Relaxed structures from a DFT study of these cases:
- MoO2Cl2 adsorbed on a full inhibitor layer of benzenethiol (bound by PhSH + OH* → C6H5S* + H2O; 2.7 per nm²) on amorphous Al2O3 with 7.2 OH per nm²
- the reaction [C6H5S]* + MoO2Cl2 → Cl* + [C6H5S]MoO2Cl at a full inhibitor layer of benzenethiol (bound by PhSH + OH* → C6H5S* + H2O; 2.7 per nm²) on amorphous Al2O3 with 7.2 OH per nm²
- MoO2Cl2 adsorbed on a full inhibitor layer of benzenethiol (bound by PhSH + OH* → C6H5S* + H2O; 2.7 per nm²), less one molecule per cell, on amorphous Al2O3 with 7.2 OH per nm²
- the reaction [C6H5S]* + MoO2Cl2 → Cl* + [C6H5S]MoO2Cl at a full inhibitor layer of benzenethiol (bound by PhSH + OH* → C6H5S* + H2O; 2.7 per nm²), less one molecule per cell, on amorphous Al2O3 with 7.2 OH per nm²
- the reaction O-H* + MoO2Cl2 → O-MoO2Cl* + HCl at a full inhibitor layer of benzenethiol (bound by PhSH + OH* → C6H5S* + H2O; 2.7 per nm²), less one molecule per cell, on amorphous Al2O3 with 7.2 OH per nm²

They can include metastable forms and reference structures, such as a clean host or a free molecule. Learned potentials proposed many of the starting structures, and made any amorphous part.

A slab (Al36C12ClH21MoO61S2), relaxed in r2SCAN+rVV10 with the first 52 atoms held:
134
Lattice="10.3634 0 0 -0.0736 10.699 0 0 0 30" pbc="T T F"
H 0.559 4.656 6
H 9.607 0.713 6.199
H 5.632 10.403 6.731
O 0.467 5.129 6.829
O 9.748 10.666 6.761
H 9.216 6.821 7.071
O 5.081 10.394 7.52
H 5.85 3.325 7.611
H 1.074 0.032 7.696
O 8.667 6.339 7.703
O 9.895 2.857 7.856
O 7.309 9.059 7.923
O 7.394 1.112 8.008
O 5.21 2.731 8.013
O 2.407 3.369 8.13
Al 9.449 4.684 8.081
Al 1.776 5.05 8.104
O 2.843 6.349 8.106
Al 8.641 10.293 8.097
O 1.708 0.529 8.281
Al 1.059 2.227 8.485
Al 5.694 1.061 8.626
O 7.882 4.029 8.639
O 9.609 8.793 8.656
Al 8.473 2.212 8.85
Al 5.698 9.097 8.78
Al 8.071 7.672 8.858
O 3.776 9.044 9.201
Al 3.864 3.176 9.336
O 0.419 4.942 9.326
O 9.387 0.712 9.424
Al 3.141 7.388 9.432
O 4.031 1.361 9.509
O 6.329 7.542 9.528
Al 2.936 10.63 9.5
O 5.972 10.427 9.972
Al 6.879 4.149 10.114
O 0.801 2.328 10.245
O 5.134 4.168 10.174
Al 10.305 8.272 10.16
O 1.593 7.613 10.329
O 9.011 7.104 10.36
O 7.605 2.534 10.503
O 2.728 4.054 10.619
Al 0.226 0.58 10.739
O 4.096 6.629 10.674
Al 0.954 4.024 10.781
O 1.936 10.629 10.955
O 7.274 5.504 11.122
Al 5.875 6.843 11.183
O 9.971 9.604 11.252
Al 4.009 4.947 11.604
Al 5.907 10.111 11.635
Al 8.884 5.929 11.697
O 10.055 4.548 11.955
Al 8.007 1.818 12.091
Al 1.993 7.272 12.083
O 9.737 1.331 12.201
O 6.396 8.444 12.191
O 4.395 10.526 12.45
O 6.899 0.536 12.592
O 2.46 5.645 12.556
O 5.236 5.979 12.623
O 0.283 7.46 12.699
Al 2.556 10.397 12.723
O 4.498 3.587 12.773
Al 10.075 9.151 12.902
O 2.755 8.526 13.054
O 7.602 3.114 13.183
O 2.266 1.456 13.269
O 8.626 5.95 13.502
O 0.867 10.226 13.559
Al 0.379 1.211 13.705
Al 3.454 2.599 13.796
Al 5.989 3.329 13.795
Al 9.696 4.382 13.807
Al 7.069 8.504 13.875
Al 5.291 0.245 14.002
O 8.821 8.654 14.01
Al 2.265 5.358 14.305
Al 5.132 6.141 14.332
O 0.277 2.905 14.383
O 5.016 1.908 14.468
O 0.55 5.512 14.533
Al 10.007 7.061 14.467
H 1.257 3.254 14.689
O 9.291 0.945 14.849
O 2.573 3.724 14.781
O 3.491 6.555 14.843
O 6.506 7.139 14.8
O 6.518 9.966 14.793
O 3.637 10.139 14.766
O 6.045 4.714 14.917
Al 2.893 8.351 14.916
Al 7.636 5.638 15.071
O 8.658 4.171 15.323
O 1.1 7.97 15.26
Al 7.958 0.081 15.604
H 3.462 10.561 15.625
Al 9.078 2.527 15.771
O 8.88 6.725 15.918
O 7.419 1.71 16.164
H 0.986 7.95 16.234
H 8.615 7.471 16.467
O 0.944 10.486 16.713
H 6.827 1.867 16.915
O 8.508 9.85 16.958
S 3.671 8.306 17.14
H 2.858 0.488 17.19
C 3.85 0.387 17.615
H 9.933 5.147 17.607
S 10.233 2.272 17.686
C 4.376 9.821 17.724
O 0.141 8.184 17.826
Mo 10.15 9.851 17.776
H 3.964 2.483 18.021
C 4.463 1.526 18.126
C 5.605 9.743 18.396
C 9.386 4.779 18.466
H 6.083 8.776 18.497
C 9.342 3.41 18.733
C 5.677 1.431 18.797
C 6.272 0.177 18.934
H 8.79 6.731 19.091
H 6.139 2.31 19.23
C 8.728 5.669 19.304
H 7.215 0.08 19.46
C 8.664 2.95 19.862
Cl -0.067 10.357 19.998
H 8.658 1.892 20.089
C 8.036 5.211 20.42
C 8.015 3.851 20.699
H 7.53 5.91 21.074
H 7.493 3.482 21.575

A slab (Al36C12H22O59S2), relaxed in r2SCAN+rVV10 with the first 52 atoms held:
131
Lattice="10.3634 0 0 -0.0736 10.699 0 0 0 27.5" pbc="T T F"
H 0.559 4.656 6
H 9.607 0.713 6.199
H 5.632 10.403 6.731
O 0.467 5.129 6.829
O 9.748 10.666 6.761
H 9.216 6.821 7.071
O 5.081 10.394 7.52
H 5.85 3.325 7.611
H 1.074 0.032 7.696
O 8.667 6.339 7.703
O 9.895 2.857 7.856
O 7.309 9.059 7.923
O 7.394 1.112 8.008
O 5.21 2.731 8.013
O 2.407 3.369 8.13
Al 9.449 4.684 8.081
Al 1.776 5.05 8.104
O 2.843 6.349 8.106
Al 8.641 10.293 8.097
O 1.708 0.529 8.281
Al 1.059 2.227 8.485
Al 5.694 1.061 8.626
O 7.882 4.029 8.639
O 9.609 8.793 8.656
Al 8.473 2.212 8.85
Al 5.698 9.097 8.78
Al 8.071 7.672 8.858
O 3.776 9.044 9.201
Al 3.864 3.176 9.336
O 0.419 4.942 9.326
O 9.387 0.712 9.424
Al 3.141 7.388 9.432
O 4.031 1.361 9.509
O 6.329 7.542 9.528
Al 2.936 10.63 9.5
O 5.972 10.427 9.972
Al 6.879 4.149 10.114
O 0.801 2.328 10.245
O 5.134 4.168 10.174
Al 10.305 8.272 10.16
O 1.593 7.613 10.329
O 9.011 7.104 10.36
O 7.605 2.534 10.503
O 2.728 4.054 10.619
Al 0.226 0.58 10.739
O 4.096 6.629 10.674
Al 0.954 4.024 10.781
O 1.936 10.629 10.955
O 7.274 5.504 11.122
Al 5.875 6.843 11.183
O 9.971 9.604 11.252
Al 4.009 4.947 11.604
Al 5.888 10.109 11.634
Al 8.887 5.928 11.705
O 10.07 4.563 11.954
Al 8.001 1.815 12.092
Al 2 7.281 12.08
O 9.719 1.3 12.209
O 6.378 8.447 12.191
O 4.389 10.55 12.471
O 6.871 0.546 12.587
O 2.474 5.651 12.565
O 5.237 5.975 12.62
O 0.304 7.46 12.697
Al 2.558 10.406 12.698
O 4.479 3.612 12.821
Al 10.1 9.156 12.901
O 2.769 8.533 13.057
O 7.582 3.109 13.172
O 2.289 1.458 13.298
O 8.635 5.951 13.507
O 0.9 10.24 13.533
Al 0.375 1.227 13.722
Al 3.494 2.559 13.807
Al 6.003 3.35 13.819
Al 9.716 4.375 13.83
Al 7.081 8.513 13.873
Al 5.373 0.25 14.001
O 8.829 8.639 13.963
O 0.185 2.89 14.346
Al 2.261 5.41 14.3
Al 5.149 6.157 14.326
O 5.045 1.911 14.494
Al 9.976 7.073 14.468
O 0.566 5.537 14.557
O 2.592 3.732 14.831
O 6.504 7.155 14.8
O 6.59 9.979 14.785
O 3.786 10.054 14.844
H 1.655 3.362 14.935
O 6.037 4.732 14.939
O 3.502 6.571 14.86
Al 2.881 8.365 14.917
O 9.446 0.824 14.985
Al 7.657 5.653 15.111
O 1.05 8.049 15.231
O 8.641 4.176 15.328
Al 9.197 2.526 15.724
H 3.709 10.412 15.749
Al 8 10.666 15.685
O 8.871 6.782 15.924
O 7.555 1.638 16.183
H 0.962 8.143 16.193
H 8.582 7.597 16.381
H 6.855 1.883 16.796
O 8.359 9.444 16.862
S 3.239 8.338 17.264
H 2.097 0.319 17.36
S 0.03 2.585 17.636
H 8.983 9.642 17.563
C 3.133 0.391 17.678
C 3.85 9.931 17.747
C 3.654 1.63 18.033
H 3.014 2.503 17.971
H 1.506 5.029 18.085
C 9.896 4.19 18.223
H 5.795 9.165 18.247
C 5.169 10.048 18.204
C 0.474 5.212 18.362
C 4.962 1.732 18.497
H 7.837 3.648 18.5
C 5.747 0.584 18.592
C 8.569 4.444 18.583
H 5.354 2.694 18.81
C 0.097 6.455 18.861
H 6.763 0.647 18.967
H 0.851 7.228 18.974
C 8.192 5.692 19.065
C 9.138 6.701 19.211
H 7.159 5.868 19.345
H 8.846 7.666 19.609

A slab (Al36C12Cl2H22MoO61S2), relaxed in r2SCAN+rVV10 with the first 52 atoms held:
136
Lattice="10.3634 0 0 -0.0736 10.699 0 0 0 30" pbc="T T F"
H 0.559 4.656 6
H 9.607 0.713 6.199
H 5.632 10.403 6.731
O 0.467 5.129 6.829
O 9.748 10.666 6.761
H 9.216 6.821 7.071
O 5.081 10.394 7.52
H 5.85 3.325 7.611
H 1.074 0.032 7.696
O 8.667 6.339 7.703
O 9.895 2.857 7.856
O 7.309 9.059 7.923
O 7.394 1.112 8.008
O 5.21 2.731 8.013
O 2.407 3.369 8.13
Al 9.449 4.684 8.081
Al 1.776 5.05 8.104
O 2.843 6.349 8.106
Al 8.641 10.293 8.097
O 1.708 0.529 8.281
Al 1.059 2.227 8.485
Al 5.694 1.061 8.626
O 7.882 4.029 8.639
O 9.609 8.793 8.656
Al 8.473 2.212 8.85
Al 5.698 9.097 8.78
Al 8.071 7.672 8.858
O 3.776 9.044 9.201
Al 3.864 3.176 9.336
O 0.419 4.942 9.326
O 9.387 0.712 9.424
Al 3.141 7.388 9.432
O 4.031 1.361 9.509
O 6.329 7.542 9.528
Al 2.936 10.63 9.5
O 5.972 10.427 9.972
Al 6.879 4.149 10.114
O 0.801 2.328 10.245
O 5.134 4.168 10.174
Al 10.305 8.272 10.16
O 1.593 7.613 10.329
O 9.011 7.104 10.36
O 7.605 2.534 10.503
O 2.728 4.054 10.619
Al 0.226 0.58 10.739
O 4.096 6.629 10.674
Al 0.954 4.024 10.781
O 1.936 10.629 10.955
O 7.274 5.504 11.122
Al 5.875 6.843 11.183
O 9.971 9.604 11.252
Al 4.009 4.947 11.604
Al 5.88 10.114 11.64
Al 8.886 5.93 11.707
O 10.07 4.561 11.958
Al 8.001 1.807 12.088
Al 1.998 7.285 12.084
O 9.725 1.309 12.201
O 6.371 8.447 12.193
O 4.383 10.546 12.5
O 6.876 0.541 12.582
O 2.463 5.647 12.551
O 5.237 5.969 12.616
O 0.302 7.463 12.7
Al 2.55 10.403 12.696
O 4.479 3.605 12.814
Al 10.092 9.155 12.904
O 2.771 8.536 13.067
O 7.588 3.092 13.181
O 2.285 1.456 13.293
O 8.64 5.957 13.509
O 0.895 10.24 13.529
Al 0.374 1.225 13.712
Al 3.497 2.551 13.8
Al 6.004 3.343 13.81
Al 9.724 4.382 13.827
Al 7.076 8.516 13.874
Al 5.355 0.239 14.036
O 8.826 8.644 13.978
Al 2.262 5.398 14.285
Al 5.153 6.151 14.322
O 0.189 2.885 14.366
O 5.045 1.912 14.499
Al 9.979 7.077 14.479
O 0.569 5.537 14.559
O 2.585 3.72 14.82
O 3.502 6.544 14.833
O 6.508 7.149 14.794
O 6.592 9.982 14.789
O 9.409 0.826 14.934
H 1.642 3.349 14.897
O 6.043 4.726 14.926
Al 2.888 8.347 14.928
O 3.797 10.05 14.906
Al 7.658 5.655 15.113
O 1.046 8.058 15.228
O 8.641 4.174 15.308
Al 9.151 2.511 15.663
Al 8.016 10.636 15.699
H 3.759 10.34 15.837
O 8.877 6.775 15.943
O 7.59 1.611 16.237
H 0.971 8.125 16.194
H 8.596 7.605 16.387
O 8.422 9.411 16.848
H 7.021 1.91 16.954
H 5.012 4.12 17.119
S 3.318 8.128 17.206
H 2 0.047 17.32
Cl 10.324 2.708 17.53
H 8.556 9.684 17.761
C 2.935 0.107 17.871
H 2.731 4.729 17.855
C 3.701 9.684 17.951
C 4.835 4.441 18.138
S 7.502 4.054 18.424
H 2.591 2.126 18.494
C 3.259 1.276 18.552
C 3.557 4.781 18.557
C 4.868 9.77 18.719
H 5.519 8.905 18.778
C 5.895 4.488 19.046
O 8.465 0.843 19.119
C 4.403 1.338 19.341
C 5.241 0.23 19.421
Mo 8.521 2.406 19.78
H 4.63 2.233 19.905
C 3.33 5.17 19.871
H 6.126 0.264 20.043
H 2.33 5.433 20.192
C 5.679 4.9 20.361
C 4.393 5.232 20.766
Cl 0.101 2.894 20.857
O 7.356 2.423 20.991
H 6.504 4.945 21.059
H 4.224 5.544 21.789

A molecule (C6ClH5MoO2S), relaxed in r2SCAN+rVV10:
16
C6ClH5MoO2S
S 1.962 1.035 -0.896
C 0.281 0.673 -0.413
C -0.124 0.87 0.908
C -1.443 0.617 1.262
C -2.351 0.176 0.309
C -1.942 -0.014 -1.007
C -0.629 0.233 -1.375
H 0.588 1.217 1.644
H -1.757 0.766 2.288
H -3.378 -0.022 0.59
H -2.649 -0.359 -1.752
H -0.301 0.078 -2.395
Mo 2.77 -0.957 -0.057
O 4.335 -1.091 -0.656
O 1.835 -2.221 -0.665
Cl 2.804 -1.002 2.213

A slab (Al36C12H22O59S2), relaxed in r2SCAN+rVV10 with the first 52 atoms held:
131
Lattice="10.3634 0 0 -0.0736 10.699 0 0 0 27.5" pbc="T T F"
H 0.559 4.656 6
H 9.607 0.713 6.199
H 5.632 10.403 6.731
O 0.467 5.129 6.829
O 9.748 10.666 6.761
H 9.216 6.821 7.071
O 5.081 10.394 7.52
H 5.85 3.325 7.611
H 1.074 0.032 7.696
O 8.667 6.339 7.703
O 9.895 2.857 7.856
O 7.309 9.059 7.923
O 7.394 1.112 8.008
O 5.21 2.731 8.013
O 2.407 3.369 8.13
Al 9.449 4.684 8.081
Al 1.776 5.05 8.104
O 2.843 6.349 8.106
Al 8.641 10.293 8.097
O 1.708 0.529 8.281
Al 1.059 2.227 8.485
Al 5.694 1.061 8.626
O 7.882 4.029 8.639
O 9.609 8.793 8.656
Al 8.473 2.212 8.85
Al 5.698 9.097 8.78
Al 8.071 7.672 8.858
O 3.776 9.044 9.201
Al 3.864 3.176 9.336
O 0.419 4.942 9.326
O 9.387 0.712 9.424
Al 3.141 7.388 9.432
O 4.031 1.361 9.509
O 6.329 7.542 9.528
Al 2.936 10.63 9.5
O 5.972 10.427 9.972
Al 6.879 4.149 10.114
O 0.801 2.328 10.245
O 5.134 4.168 10.174
Al 10.305 8.272 10.16
O 1.593 7.613 10.329
O 9.011 7.104 10.36
O 7.605 2.534 10.503
O 2.728 4.054 10.619
Al 0.226 0.58 10.739
O 4.096 6.629 10.674
Al 0.954 4.024 10.781
O 1.936 10.629 10.955
O 7.274 5.504 11.122
Al 5.875 6.843 11.183
O 9.971 9.604 11.252
Al 4.009 4.947 11.604
Al 5.9 10.108 11.633
Al 8.885 5.933 11.7
O 10.057 4.556 11.952
Al 8.01 1.818 12.088
Al 1.994 7.269 12.084
O 9.737 1.318 12.22
O 6.387 8.442 12.187
O 4.397 10.533 12.466
O 6.888 0.547 12.579
O 2.472 5.648 12.568
O 5.236 5.974 12.623
O 0.287 7.45 12.692
Al 2.566 10.4 12.701
O 4.508 3.575 12.774
Al 10.093 9.143 12.898
O 2.753 8.532 13.054
O 7.615 3.112 13.182
O 2.3 1.44 13.314
O 8.62 5.947 13.507
O 0.887 10.225 13.543
Al 0.405 1.208 13.715
Al 3.481 2.6 13.833
Al 6.003 3.338 13.79
Al 9.692 4.392 13.809
Al 7.07 8.5 13.871
Al 5.354 0.25 13.998
O 8.821 8.649 13.974
O 0.293 2.924 14.326
Al 2.27 5.363 14.317
Al 5.133 6.141 14.33
O 5.054 1.909 14.489
O 0.554 5.531 14.541
Al 9.98 7.067 14.476
H 1.228 3.256 14.671
O 2.617 3.746 14.805
O 6.494 7.145 14.803
O 3.771 10.048 14.832
O 6.582 9.976 14.772
O 6.049 4.717 14.924
O 3.494 6.583 14.86
Al 2.874 8.352 14.911
O 9.426 0.911 14.967
Al 7.646 5.646 15.1
O 1.041 8.046 15.236
O 8.655 4.154 15.321
Al 8.004 10.659 15.642
H 3.672 10.43 15.725
Al 9.108 2.521 15.822
O 8.864 6.762 15.924
O 7.52 1.601 16.222
H 0.951 8.155 16.196
H 8.58 7.578 16.382
H 6.787 1.796 16.815
O 8.406 9.45 16.817
H 2.107 0.342 17.276
S 3.24 8.354 17.269
C 3.134 0.416 17.62
H 8.953 9.681 17.57
S -0.006 2.553 17.671
C 3.839 9.951 17.743
H 3.031 2.539 17.83
C 3.656 1.662 17.95
H 1.561 4.964 17.945
C 9.942 4.191 18.24
C 5.141 10.072 18.245
C 0.556 5.186 18.287
H 5.756 9.185 18.335
C 4.949 1.768 18.452
C 5.717 0.615 18.613
H 5.341 2.736 18.742
H 7.892 3.715 18.666
C 8.649 4.493 18.676
C 0.249 6.451 18.774
H 1.028 7.204 18.814
H 6.72 0.682 19.022
C 8.339 5.764 19.141
C 9.322 6.746 19.199
H 7.331 5.982 19.477
H 9.084 7.73 19.587

A slab (Al36C12Cl2H22MoO61S2), relaxed in r2SCAN+rVV10 with the first 52 atoms held:
136
Lattice="10.3634 0 0 -0.0736 10.699 0 0 0 30" pbc="T T F"
H 0.559 4.656 6
H 9.607 0.713 6.199
H 5.632 10.403 6.731
O 0.467 5.129 6.829
O 9.748 10.666 6.761
H 9.216 6.821 7.071
O 5.081 10.394 7.52
H 5.85 3.325 7.611
H 1.074 0.032 7.696
O 8.667 6.339 7.703
O 9.895 2.857 7.856
O 7.309 9.059 7.923
O 7.394 1.112 8.008
O 5.21 2.731 8.013
O 2.407 3.369 8.13
Al 9.449 4.684 8.081
Al 1.776 5.05 8.104
O 2.843 6.349 8.106
Al 8.641 10.293 8.097
O 1.708 0.529 8.281
Al 1.059 2.227 8.485
Al 5.694 1.061 8.626
O 7.882 4.029 8.639
O 9.609 8.793 8.656
Al 8.473 2.212 8.85
Al 5.698 9.097 8.78
Al 8.071 7.672 8.858
O 3.776 9.044 9.201
Al 3.864 3.176 9.336
O 0.419 4.942 9.326
O 9.387 0.712 9.424
Al 3.141 7.388 9.432
O 4.031 1.361 9.509
O 6.329 7.542 9.528
Al 2.936 10.63 9.5
O 5.972 10.427 9.972
Al 6.879 4.149 10.114
O 0.801 2.328 10.245
O 5.134 4.168 10.174
Al 10.305 8.272 10.16
O 1.593 7.613 10.329
O 9.011 7.104 10.36
O 7.605 2.534 10.503
O 2.728 4.054 10.619
Al 0.226 0.58 10.739
O 4.096 6.629 10.674
Al 0.954 4.024 10.781
O 1.936 10.629 10.955
O 7.274 5.504 11.122
Al 5.875 6.843 11.183
O 9.971 9.604 11.252
Al 4.009 4.947 11.604
Al 5.9 10.101 11.63
Al 8.886 5.938 11.721
O 10.055 4.55 11.95
Al 8.015 1.813 12.087
Al 1.997 7.267 12.07
O 9.73 1.303 12.21
O 6.383 8.437 12.2
O 4.396 10.546 12.446
O 6.873 0.555 12.578
O 2.49 5.651 12.582
O 5.235 5.985 12.624
O 0.282 7.433 12.655
Al 2.568 10.402 12.692
O 4.496 3.593 12.789
Al 10.104 9.138 12.901
O 2.758 8.528 13.036
O 7.634 3.098 13.206
O 2.291 1.455 13.3
O 8.609 5.934 13.539
O 0.904 10.231 13.527
Al 0.381 1.212 13.723
Al 3.506 2.558 13.791
Al 6.016 3.341 13.789
Al 9.677 4.349 13.819
Al 7.079 8.478 13.885
Al 5.384 0.246 13.976
O 8.829 8.601 13.963
Al 2.261 5.426 14.325
Al 5.153 6.156 14.329
O 0.167 2.864 14.382
Al 9.962 7.028 14.42
O 5.059 1.905 14.472
O 0.553 5.505 14.503
O 2.598 3.733 14.808
O 6.59 9.964 14.764
O 3.792 10.055 14.793
H 1.662 3.364 14.905
O 6.015 4.708 14.903
O 3.51 6.602 14.882
O 6.51 7.14 14.862
Al 2.851 8.385 14.895
O 9.433 0.784 14.969
O 1.021 8.026 15.153
Al 7.609 5.62 15.269
O 8.667 4.167 15.373
Al 9.169 2.479 15.694
H 3.684 10.436 15.685
Al 7.997 10.622 15.684
O 8.961 6.762 15.983
H 0.887 8.257 16.088
O 7.572 1.595 16.206
H 8.645 7.627 16.352
H 6.886 1.888 16.815
O 8.327 9.343 16.802
H 1.873 0.582 17.165
S 2.971 8.61 17.26
C 2.898 0.674 17.511
Cl 1.389 5.609 17.529
Cl 10.184 2.6 17.624
H 8.798 9.432 17.632
H 2.772 2.799 17.739
C 3.613 10.219 17.65
C 3.405 1.926 17.844
S 7.38 4.85 17.752
H 5.283 6.879 17.853
C 4.917 10.353 18.145
Mo 9.603 5.657 18.333
H 5.537 9.471 18.255
C 4.695 2.046 18.351
C 5.478 0.905 18.509
H 5.075 3.018 18.645
O 9.339 7.278 18.701
C 5.403 6.44 18.837
H 6.475 0.983 18.931
C 6.38 5.48 19.081
H 3.783 7.555 19.665
O 9.751 4.933 19.837
C 4.554 6.822 19.869
C 6.518 4.909 20.347
H 7.288 4.167 20.524
C 4.687 6.261 21.133
C 5.671 5.306 21.37
H 4.02 6.561 21.931
H 5.779 4.864 22.353

A slab (Al36C6ClH17O59S), relaxed in r2SCAN+rVV10 with the first 52 atoms held:
120
Lattice="10.3634 0 0 -0.0736 10.699 0 0 0 30" pbc="T T F"
H 0.559 4.656 6
H 9.607 0.713 6.199
H 5.632 10.403 6.731
O 0.467 5.129 6.829
O 9.748 10.666 6.761
H 9.216 6.821 7.071
O 5.081 10.394 7.52
H 5.85 3.325 7.611
H 1.074 0.032 7.696
O 8.667 6.339 7.703
O 9.895 2.857 7.856
O 7.309 9.059 7.923
O 7.394 1.112 8.008
O 5.21 2.731 8.013
O 2.407 3.369 8.13
Al 9.449 4.684 8.081
Al 1.776 5.05 8.104
O 2.843 6.349 8.106
Al 8.641 10.293 8.097
O 1.708 0.529 8.281
Al 1.059 2.227 8.485
Al 5.694 1.061 8.626
O 7.882 4.029 8.639
O 9.609 8.793 8.656
Al 8.473 2.212 8.85
Al 5.698 9.097 8.78
Al 8.071 7.672 8.858
O 3.776 9.044 9.201
Al 3.864 3.176 9.336
O 0.419 4.942 9.326
O 9.387 0.712 9.424
Al 3.141 7.388 9.432
O 4.031 1.361 9.509
O 6.329 7.542 9.528
Al 2.936 10.63 9.5
O 5.972 10.427 9.972
Al 6.879 4.149 10.114
O 0.801 2.328 10.245
O 5.134 4.168 10.174
Al 10.305 8.272 10.16
O 1.593 7.613 10.329
O 9.011 7.104 10.36
O 7.605 2.534 10.503
O 2.728 4.054 10.619
Al 0.226 0.58 10.739
O 4.096 6.629 10.674
Al 0.954 4.024 10.781
O 1.936 10.629 10.955
O 7.274 5.504 11.122
Al 5.875 6.843 11.183
O 9.971 9.604 11.252
Al 4.009 4.947 11.604
Al 5.897 10.111 11.634
Al 8.888 5.933 11.703
O 10.057 4.549 11.957
Al 8.01 1.818 12.09
Al 1.99 7.267 12.082
O 9.739 1.328 12.213
O 6.382 8.444 12.186
O 4.394 10.535 12.465
O 6.886 0.548 12.579
O 2.47 5.647 12.567
O 5.235 5.973 12.622
O 0.278 7.44 12.683
Al 2.562 10.399 12.704
O 4.504 3.577 12.775
Al 10.09 9.137 12.898
O 2.747 8.53 13.052
O 7.616 3.114 13.185
O 2.292 1.442 13.305
O 8.616 5.938 13.51
O 0.882 10.226 13.542
Al 0.395 1.207 13.712
Al 3.476 2.595 13.827
Al 6 3.338 13.789
Al 9.687 4.379 13.816
Al 7.064 8.504 13.869
Al 5.346 0.249 14.001
O 8.813 8.635 13.966
Al 2.264 5.363 14.317
Al 5.129 6.143 14.329
O 0.285 2.912 14.368
O 5.052 1.91 14.486
O 0.548 5.525 14.537
Al 9.97 7.056 14.473
H 1.249 3.256 14.685
O 2.591 3.735 14.792
O 6.492 7.145 14.8
O 6.575 9.979 14.775
O 3.759 10.054 14.825
O 9.386 0.907 14.923
O 6.045 4.718 14.92
O 3.489 6.58 14.859
Al 2.862 8.352 14.912
Al 7.641 5.641 15.095
O 1.022 8.046 15.214
O 8.651 4.149 15.334
Al 7.998 10.659 15.65
H 3.648 10.436 15.717
Al 9.121 2.511 15.809
O 8.856 6.756 15.937
H 0.929 8.212 16.166
O 7.55 1.595 16.274
H 8.562 7.593 16.352
O 8.424 9.435 16.8
H 6.833 1.8 16.883
H 2.006 0.372 17.229
S 3.157 8.392 17.267
H 8.991 9.661 17.54
C 3.029 0.457 17.581
Cl 10.299 2.481 17.596
C 3.744 10.001 17.722
H 2.899 2.583 17.789
C 3.532 1.711 17.913
C 5.04 10.14 18.235
H 5.662 9.26 18.342
C 4.817 1.834 18.431
C 5.597 0.692 18.601
H 5.196 2.808 18.722
H 6.595 0.77 19.022
